Relaxed structures from a DFT study of interstitial O at the coincidence interface of RuAl(110) with Si-terminated 3C-SiC(111)

They can include metastable forms and reference structures, such as a clean host or a free molecule. Learned potentials proposed many of the starting structures, and made any amorphous part.

A slab (Al78C80ORu78Si80, net moment 10.2 μB), relaxed in r2SCAN with the first 66 atoms held:
317
Lattice="-8.9482 8.4365 0 -5.9655 -12.6547 0 0 0 33.66" pbc="T T F"
Si -3.815 -3.89 14.043
Si -0.074 -0.059 14.044
Si -10.504 2.497 14.022
Si -5.266 -9.76 14.102
Si -7.515 -7.658 14.121
Si -4.512 -6.818 14.068
Si -9.772 -5.571 14.098
Si -6.78 -4.674 14.054
Si -11.979 -3.455 14.092
Si -9.026 -2.583 14.074
Si -6.049 -1.75 14.074
Si -3.044 -0.958 14.117
Si -11.249 -0.465 14.066
Si -8.294 0.38 14.081
Si -5.274 1.254 14.079
Si -2.323 2.077 14.072
Si -7.533 3.328 14.097
Si -4.564 4.195 14.066
Si -9.776 5.386 14.07
Si -6.815 6.277 14.053
C -4.012 -8.504 14.644
C -8.513 -4.281 14.636
C -10.742 -2.168 14.622
C -6.299 4.602 14.642
C -7.003 -9.369 14.675
C -9.242 -7.257 14.709
C -3.278 -5.556 14.661
C -11.516 -5.171 14.701
C -5.529 -3.414 14.696
C -2.553 -2.675 14.686
C -7.768 -1.312 14.749
C -4.812 -0.457 14.726
C -10.011 0.809 14.672
C -7.011 1.589 14.706
C -4.04 2.533 14.726
C -9.258 3.713 14.658
C -8.579 6.693 14.696
C -6.235 -6.356 14.803
C -13.73 -3.068 14.751
C -1.851 0.372 14.762
Ru -6.372 -0.106 16.366
Ru -6.388 -4.475 16.504
Ru -9.369 -4.341 16.546
Ru -3.488 -0.151 16.487
Ru -0.463 -0.214 16.475
Ru -9.481 -8.559 16.567
Ru -6.478 -8.618 16.611
Ru -12.351 -4.352 16.628
Ru -3.326 -4.41 16.563
Ru -9.439 -0.077 16.608
Al -11.008 1.851 16.601
Al -7.975 -6.51 16.725
Al -10.937 -6.439 16.668
Al -4.968 -2.362 16.663
Al -13.923 -2.303 16.742
Al -2.024 -2.256 16.685
Al -10.909 -2.214 16.676
Al -7.884 -2.237 16.699
Ru -12.575 -0.149 16.739
Al -7.847 1.945 16.654
Al -4.851 2.02 16.721
Ru -6.439 4.141 16.685
Al -7.944 6.161 16.658
Al -7.885 -10.7 16.758
Al -4.991 -6.472 16.762
Ru -9.382 3.953 16.754
O -8.93 -1.047 5.334
Si -5.35 -9.694 6.506
Si -7.57 -7.6 6.506
Si -4.602 -6.76 6.509
Si -9.787 -5.474 6.468
Si -6.793 -4.636 6.486
Si -3.823 -3.82 6.512
Si -8.99 -2.305 6.54
Si -3.083 -0.87 6.524
Si -11.342 -0.415 6.494
Si -0.124 -0.041 6.511
Si -8.393 0.144 6.536
Si -5.317 1.213 6.477
Si -2.35 2.08 6.506
Si -10.535 2.487 6.505
Si -7.586 3.313 6.459
Si -4.578 4.199 6.498
Si -9.804 5.447 6.511
Si -6.843 6.275 6.499
Si -6.051 -1.705 6.615
Si -12.03 -3.387 6.848
C -8.559 -4.134 6.98
C -7.119 1.556 6.97
C -7.077 -9.301 7.123
C -4.111 -8.455 7.139
C -9.304 -7.168 7.111
C -6.332 -6.337 7.126
C -3.325 -5.525 7.107
C -11.539 -5.096 7.085
C -13.773 -2.975 7.085
C -2.576 -2.564 7.131
C -10.784 -2.112 7.109
C -1.834 0.395 7.138
C -10.05 0.785 7.125
C -4.086 2.501 7.113
C -9.296 3.752 7.114
C -6.325 4.582 7.097
C -8.554 6.712 7.127
C -5.545 -3.411 7.15
C -4.794 -0.444 7.162
C -7.704 -1.319 7.391
Si -7.062 -9.302 9.026
Si -4.085 -8.463 9.033
Si -9.294 -7.194 9.013
Si -6.312 -6.356 9.024
Si -3.323 -5.526 9.012
Si -8.537 -4.216 8.989
Si -5.549 -3.415 9.047
Si -2.578 -2.57 9.03
Si -1.835 0.388 9.037
Si -10.04 0.802 9.027
Si -7.07 1.616 8.972
Si -4.072 2.497 9.017
Si -9.292 3.75 9.012
Si -6.32 4.591 9.002
Si -8.554 6.703 9.032
Si -11.53 -5.101 9.052
Si -13.774 -2.979 9.056
Si -10.774 -2.127 9.072
Si -4.802 -0.448 9.057
Si -7.752 -1.307 9.181
C -6.553 -10.999 9.644
C -8.792 -8.888 9.645
C -11.036 -6.794 9.629
C -8.052 -5.923 9.62
C -5.052 -5.112 9.643
C -13.27 -4.68 9.641
C -2.075 -4.267 9.635
C -10.274 -3.834 9.643
C -12.516 -1.726 9.649
C -11.773 1.219 9.637
C -8.783 2.055 9.625
C -5.82 2.893 9.602
C -8.045 5.01 9.639
C -5.814 -8.052 9.657
C -7.276 -3.019 9.7
C -4.306 -2.147 9.664
C -1.334 -1.306 9.658
C -9.525 -0.883 9.678
C -6.52 -0.02 9.707
C -3.556 0.812 9.667
Si -11.033 -6.795 11.542
Si -8.038 -5.947 11.546
Si -5.046 -5.117 11.537
Si -13.264 -4.684 11.549
Si -2.073 -4.271 11.531
Si -11.765 1.211 11.537
Si -8.773 2.054 11.534
Si -5.805 2.909 11.526
Si -8.044 5 11.543
Si -6.544 -11 11.553
Si -8.784 -8.887 11.554
Si -5.797 -8.063 11.563
Si -10.269 -3.844 11.568
Si -7.281 -3.014 11.577
Si -4.307 -2.156 11.559
Si -12.505 -1.733 11.562
Si -1.333 -1.319 11.558
Si -9.531 -0.885 11.568
Si -6.531 -0.021 11.586
Si -3.556 0.807 11.567
C -3.808 -3.852 12.147
C -10.512 2.469 12.131
C -4.557 4.174 12.139
C -5.285 -9.767 12.175
C -7.522 -7.629 12.184
C -4.548 -6.801 12.165
C -9.777 -5.545 12.174
C -6.774 -4.708 12.169
C -12.012 -3.436 12.168
C -9.008 -2.58 12.172
C -6.037 -1.731 12.182
C -3.066 -0.895 12.202
C -11.257 -0.473 12.154
C -0.091 -0.043 12.159
C -8.274 0.367 12.174
C -5.278 1.239 12.188
C -2.309 2.067 12.173
C -7.528 3.305 12.162
C -9.774 5.423 12.158
C -6.809 6.277 12.15
Ru -6.446 -10.722 18.744
Al -7.956 -8.583 18.705
Ru -12.398 -6.478 18.741
Ru -3.458 -6.505 18.74
Ru -9.44 -6.444 18.728
Al -13.894 -4.377 18.742
Al -7.912 -4.359 18.678
Al -4.935 -4.379 18.679
Ru -9.407 -2.261 18.697
Ru -6.421 -2.257 18.671
Ru -12.409 -2.236 18.726
Ru -3.473 -2.239 18.698
Al -10.871 -0.156 18.745
Al -4.961 -0.154 18.696
Al -1.942 -0.173 18.728
Al -7.912 -0.147 18.703
Ru -3.436 1.927 18.742
Ru -9.436 1.999 18.669
Ru -6.418 1.953 18.695
Al -4.899 4.069 18.748
Ru -9.421 6.147 18.678
Al -5.02 -8.594 18.825
Ru -6.462 -6.477 18.766
Al -10.939 -4.346 18.76
Al -10.986 4.078 18.791
Al -7.884 4.072 18.831
Ru -9.408 -8.59 20.84
Al -10.909 -6.474 20.849
Ru -9.413 -4.358 20.834
Ru -6.437 -4.361 20.813
Ru -3.483 -4.37 20.842
Al -13.898 -2.26 20.849
Al -10.905 -2.254 20.83
Al -7.921 -2.253 20.816
Al -4.954 -2.255 20.826
Al -1.967 -2.267 20.822
Ru -3.457 -0.161 20.834
Ru -0.468 -0.166 20.835
Ru -9.408 -0.14 20.825
Ru -6.437 -0.149 20.814
Al -10.905 1.961 20.832
Al -7.933 1.964 20.815
Al -4.941 1.952 20.841
Ru -9.43 4.066 20.849
Al -7.928 6.165 20.834
Al -7.927 -10.716 20.86
Ru -6.471 -8.595 20.869
Al -7.947 -6.469 20.854
Al -4.952 -6.486 20.856
Ru -12.408 -4.372 20.852
Ru -12.399 -0.147 20.855
Ru -6.414 4.06 20.859
Al -10.904 -4.366 22.946
Al -7.923 -4.367 22.94
Al -4.958 -4.372 22.948
Ru -9.415 -2.257 22.947
Ru -6.439 -2.258 22.948
Ru -3.458 -2.264 22.949
Al -4.948 -0.153 22.939
Al -1.964 -0.155 22.944
Al -10.904 -0.149 22.942
Al -7.924 -0.148 22.937
Al -10.917 4.065 22.945
Al -7.926 4.067 22.945
Ru -6.436 -10.701 22.966
Al -7.939 -8.59 22.972
Al -4.949 -8.587 22.952
Ru -12.403 -6.478 22.959
Ru -9.421 -6.474 22.964
Ru -6.443 -6.479 22.962
Ru -3.452 -6.478 22.959
Al -13.898 -4.372 22.953
Ru -12.4 -2.26 22.955
Ru -9.417 1.959 22.951
Ru -6.437 1.957 22.951
Ru -3.456 1.954 22.961
Al -4.934 4.069 22.958
Ru -9.423 6.172 22.951
Ru -12.399 -4.368 25.044
Ru -9.416 -4.368 25.044
Ru -6.438 -4.369 25.046
Ru -3.454 -4.369 25.042
Ru -12.4 -0.15 25.044
Ru -9.418 -0.152 25.039
Ru -6.437 -0.153 25.041
Ru -3.456 -0.153 25.043
Ru -0.474 -0.152 25.046
Ru -9.418 4.067 25.043
Ru -6.438 4.068 25.046
Al -7.93 -10.697 25.065
Ru -9.422 -8.588 25.058
Ru -6.435 -8.589 25.054
Al -10.91 -6.478 25.065
Al -7.929 -6.479 25.066
Al -4.947 -6.478 25.06
Al -13.891 -2.261 25.063
Al -10.906 -2.261 25.056
Al -7.927 -2.26 25.055
Al -4.947 -2.262 25.054
Al -1.965 -2.261 25.055
Al -10.908 1.958 25.057
Al -7.926 1.957 25.056
Al -4.947 1.956 25.06
Al -7.93 6.177 25.059
Al -7.927 -8.587 27.139
Al -4.941 -8.588 27.134
Al -13.892 -4.368 27.128
Al -10.909 -4.371 27.129
Al -7.928 -4.371 27.132
Al -4.943 -4.37 27.128
Al -10.907 -0.152 27.126
Al -7.928 -0.153 27.125
Al -4.947 -0.151 27.128
Al -1.964 -0.15 27.13
Ru -9.418 1.959 27.149
Al -10.911 4.068 27.126
Al -7.929 4.068 27.128
Al -4.949 4.066 27.136
Ru -6.434 -10.695 27.158
Ru -12.404 -6.479 27.155
Ru -9.421 -6.479 27.16
Ru -6.434 -6.477 27.159
Ru -3.45 -6.479 27.151
Ru -12.398 -2.261 27.153
Ru -9.416 -2.262 27.152
Ru -6.436 -2.262 27.152
Ru -3.456 -2.26 27.151
Ru -6.439 1.954 27.153
Ru -3.455 1.957 27.158
Ru -9.421 6.178 27.152

A slab (Al78C80ORu78Si80, net moment 8.2 μB), relaxed in r2SCAN with the first 66 atoms held:
317
Lattice="-8.9482 8.4365 0 -5.9655 -12.6547 0 0 0 33.66" pbc="T T F"
Si -3.815 -3.89 14.043
Si -0.074 -0.059 14.044
Si -10.504 2.497 14.022
Si -5.266 -9.76 14.102
Si -7.515 -7.658 14.121
Si -4.512 -6.818 14.068
Si -9.772 -5.571 14.098
Si -6.78 -4.674 14.054
Si -11.979 -3.455 14.092
Si -9.026 -2.583 14.074
Si -6.049 -1.75 14.074
Si -3.044 -0.958 14.117
Si -11.249 -0.465 14.066
Si -8.294 0.38 14.081
Si -5.274 1.254 14.079
Si -2.323 2.077 14.072
Si -7.533 3.328 14.097
Si -4.564 4.195 14.066
Si -9.776 5.386 14.07
Si -6.815 6.277 14.053
C -4.012 -8.504 14.644
C -8.513 -4.281 14.636
C -10.742 -2.168 14.622
C -6.299 4.602 14.642
C -7.003 -9.369 14.675
C -9.242 -7.257 14.709
C -3.278 -5.556 14.661
C -11.516 -5.171 14.701
C -5.529 -3.414 14.696
C -2.553 -2.675 14.686
C -7.768 -1.312 14.749
C -4.812 -0.457 14.726
C -10.011 0.809 14.672
C -7.011 1.589 14.706
C -4.04 2.533 14.726
C -9.258 3.713 14.658
C -8.579 6.693 14.696
C -6.235 -6.356 14.803
C -13.73 -3.068 14.751
C -1.851 0.372 14.762
Ru -6.372 -0.106 16.366
Ru -6.388 -4.475 16.504
Ru -9.369 -4.341 16.546
Ru -3.488 -0.151 16.487
Ru -0.463 -0.214 16.475
Ru -9.481 -8.559 16.567
Ru -6.478 -8.618 16.611
Ru -12.351 -4.352 16.628
Ru -3.326 -4.41 16.563
Ru -9.439 -0.077 16.608
Al -11.008 1.851 16.601
Al -7.975 -6.51 16.725
Al -10.937 -6.439 16.668
Al -4.968 -2.362 16.663
Al -13.923 -2.303 16.742
Al -2.024 -2.256 16.685
Al -10.909 -2.214 16.676
Al -7.884 -2.237 16.699
Ru -12.575 -0.149 16.739
Al -7.847 1.945 16.654
Al -4.851 2.02 16.721
Ru -6.439 4.141 16.685
Al -7.944 6.161 16.658
Al -7.885 -10.7 16.758
Al -4.991 -6.472 16.762
Ru -9.382 3.953 16.754
O -12.972 -2.169 5.317
Si -5.109 -9.889 6.525
Si -7.512 -7.628 6.458
Si -4.58 -6.796 6.508
Si -6.799 -4.671 6.511
Si -3.838 -3.826 6.506
Si -12.216 -3.178 6.523
Si -9.079 -2.521 6.51
Si -6.079 -1.706 6.509
Si -3.095 -0.871 6.524
Si -11.258 -0.405 6.504
Si -8.3 0.411 6.511
Si -5.319 1.242 6.504
Si -2.327 2.046 6.474
Si -10.536 2.508 6.506
Si -7.569 3.35 6.501
Si -4.591 4.181 6.495
Si -9.813 5.459 6.522
Si -6.872 6.302 6.474
Si -0.115 -0.021 6.621
Si -9.831 -5.473 6.79
C -11.591 -4.997 6.919
C -6.96 -9.358 6.969
C -4.055 -8.481 7.129
C -9.292 -7.187 7.059
C -6.313 -6.364 7.124
C -3.333 -5.527 7.106
C -8.556 -4.236 7.095
C -5.573 -3.405 7.123
C -2.596 -2.568 7.13
C -10.807 -2.119 7.129
C -7.811 -1.291 7.129
C -4.827 -0.451 7.128
C -10.017 0.834 7.142
C -7.046 1.666 7.125
C -4.053 2.506 7.111
C -9.295 3.77 7.122
C -6.313 4.628 7.102
C -1.856 0.377 7.165
C -8.567 6.706 7.156
C -13.831 -3.049 7.388
Si -7.013 -9.332 8.974
Si -4.061 -8.478 9.033
Si -9.282 -7.203 9.025
Si -6.301 -6.37 9.026
Si -3.323 -5.526 9.01
Si -11.55 -5.066 9.03
Si -5.558 -3.411 9.023
Si -2.586 -2.571 9.029
Si -10.789 -2.129 9.037
Si -7.8 -1.29 9.029
Si -4.82 -0.454 9.03
Si -10.028 0.815 9.031
Si -7.048 1.657 9.024
Si -4.062 2.495 9.015
Si -9.291 3.755 9.022
Si -6.314 4.605 9.009
Si -8.542 -4.246 9.054
Si -1.845 0.384 9.058
Si -8.556 6.699 9.053
Si -13.791 -3.003 9.178
C -8.758 -8.897 9.602
C -5.798 -8.066 9.639
C -11.028 -6.772 9.604
C -8.04 -5.946 9.645
C -5.058 -5.108 9.633
C -2.078 -4.265 9.636
C -10.283 -3.831 9.647
C -7.292 -2.99 9.644
C -9.529 -0.883 9.645
C -11.768 1.222 9.638
C -8.778 2.068 9.648
C -5.794 2.92 9.633
C -6.58 -11.002 9.698
C -13.265 -4.707 9.691
C -4.317 -2.147 9.652
C -12.512 -1.73 9.687
C -1.34 -1.311 9.668
C -6.548 -0.035 9.655
C -3.574 0.805 9.665
C -8.039 5.008 9.651
Si -8.768 -8.89 11.544
Si -11.028 -6.788 11.538
Si -5.049 -5.114 11.53
Si -2.074 -4.27 11.532
Si -9.525 -0.884 11.544
Si -11.762 1.212 11.536
Si -8.773 2.058 11.544
Si -5.794 2.918 11.537
Si -6.561 -10.996 11.576
Si -5.79 -8.071 11.557
Si -8.032 -5.956 11.559
Si -13.255 -4.698 11.575
Si -10.276 -3.841 11.57
Si -7.287 -2.996 11.551
Si -4.312 -2.156 11.551
Si -12.496 -1.729 11.575
Si -1.336 -1.321 11.564
Si -6.546 -0.033 11.557
Si -3.568 0.802 11.565
Si -8.041 4.997 11.552
C -3.811 -3.85 12.144
C -10.514 2.472 12.135
C -4.543 4.182 12.132
C -5.285 -9.768 12.184
C -7.513 -7.635 12.186
C -4.549 -6.8 12.159
C -9.774 -5.543 12.174
C -6.777 -4.696 12.155
C -12.013 -3.438 12.181
C -9.01 -2.577 12.163
C -6.041 -1.73 12.173
C -3.071 -0.896 12.201
C -11.247 -0.469 12.156
C -0.092 -0.046 12.165
C -8.276 0.366 12.169
C -5.29 1.232 12.177
C -2.324 2.065 12.182
C -7.522 3.306 12.171
C -9.773 5.422 12.161
C -6.802 6.267 12.162
Ru -6.447 -10.724 18.744
Al -7.957 -8.585 18.705
Ru -12.399 -6.479 18.74
Ru -3.459 -6.507 18.741
Ru -9.441 -6.446 18.728
Al -13.895 -4.379 18.741
Al -7.914 -4.361 18.678
Al -4.936 -4.38 18.679
Ru -9.409 -2.262 18.697
Ru -6.423 -2.259 18.671
Ru -12.41 -2.237 18.726
Ru -3.475 -2.24 18.698
Al -10.872 -0.157 18.744
Al -4.962 -0.155 18.695
Al -1.944 -0.175 18.728
Al -7.914 -0.148 18.703
Ru -3.438 1.926 18.742
Ru -9.437 1.998 18.668
Ru -6.419 1.952 18.695
Al -4.901 4.067 18.748
Ru -9.423 6.146 18.678
Al -5.021 -8.596 18.825
Ru -6.464 -6.479 18.766
Al -10.94 -4.347 18.76
Al -10.988 4.076 18.791
Al -7.886 4.071 18.831
Ru -9.41 -8.592 20.84
Al -10.912 -6.477 20.849
Ru -9.416 -4.36 20.834
Ru -6.44 -4.364 20.813
Ru -3.486 -4.372 20.842
Al -13.9 -2.262 20.849
Al -10.908 -2.256 20.83
Al -7.924 -2.256 20.816
Al -4.957 -2.257 20.826
Al -1.97 -2.269 20.822
Ru -6.44 -0.151 20.814
Ru -3.46 -0.163 20.834
Ru -0.471 -0.168 20.834
Ru -9.411 -0.142 20.825
Al -4.944 1.95 20.841
Al -10.908 1.959 20.832
Al -7.936 1.961 20.815
Ru -9.433 4.064 20.849
Al -7.931 6.163 20.834
Al -7.93 -10.719 20.86
Ru -6.474 -8.597 20.869
Al -7.95 -6.471 20.854
Al -4.955 -6.489 20.856
Ru -12.411 -4.375 20.852
Ru -12.402 -0.15 20.855
Ru -6.417 4.058 20.859
Al -10.909 -4.37 22.946
Al -7.927 -4.37 22.94
Al -4.963 -4.375 22.948
Ru -9.419 -2.26 22.947
Ru -6.443 -2.261 22.948
Ru -3.462 -2.267 22.949
Al -10.908 -0.153 22.942
Al -7.928 -0.152 22.937
Al -4.952 -0.156 22.939
Al -1.968 -0.159 22.944
Al -10.922 4.062 22.945
Al -7.93 4.063 22.945
Ru -6.44 -10.704 22.965
Al -7.943 -8.593 22.972
Al -4.953 -8.591 22.952
Ru -12.407 -6.481 22.959
Ru -9.425 -6.478 22.964
Ru -6.447 -6.483 22.961
Ru -3.456 -6.482 22.958
Al -13.903 -4.376 22.953
Ru -12.404 -2.264 22.955
Ru -9.421 1.956 22.951
Ru -6.441 1.954 22.951
Ru -3.461 1.951 22.961
Al -4.939 4.065 22.958
Ru -9.427 6.168 22.951
Ru -12.405 -4.373 25.044
Ru -9.421 -4.372 25.044
Ru -6.443 -4.373 25.046
Ru -3.459 -4.374 25.042
Ru -12.405 -0.154 25.044
Ru -9.423 -0.156 25.039
Ru -6.442 -0.157 25.041
Ru -3.461 -0.157 25.043
Ru -0.479 -0.157 25.046
Ru -9.423 4.063 25.043
Ru -6.443 4.064 25.046
Al -7.935 -10.701 25.064
Ru -9.427 -8.592 25.058
Ru -6.44 -8.593 25.054
Al -10.915 -6.482 25.065
Al -7.934 -6.483 25.066
Al -4.952 -6.482 25.06
Al -13.896 -2.265 25.063
Al -10.912 -2.265 25.056
Al -7.932 -2.264 25.054
Al -4.952 -2.266 25.054
Al -1.97 -2.265 25.055
Al -10.913 1.954 25.057
Al -7.931 1.953 25.055
Al -4.952 1.952 25.06
Al -7.935 6.173 25.059
Al -7.932 -8.592 27.139
Al -4.946 -8.592 27.133
Al -13.898 -4.373 27.128
Al -10.914 -4.375 27.128
Al -7.933 -4.376 27.132
Al -4.949 -4.375 27.128
Al -10.912 -0.157 27.126
Al -7.934 -0.158 27.125
Al -4.952 -0.156 27.128
Al -1.969 -0.154 27.13
Ru -9.423 1.954 27.149
Al -10.916 4.064 27.126
Al -7.934 4.063 27.128
Al -4.955 4.061 27.136
Ru -6.44 -10.7 27.158
Ru -12.41 -6.484 27.155
Ru -9.426 -6.484 27.16
Ru -6.44 -6.482 27.159
Ru -3.456 -6.484 27.151
Ru -12.404 -2.265 27.153
Ru -9.422 -2.266 27.152
Ru -6.442 -2.266 27.152
Ru -3.461 -2.264 27.151
Ru -6.445 1.95 27.153
Ru -3.46 1.953 27.158
Ru -9.427 6.174 27.151
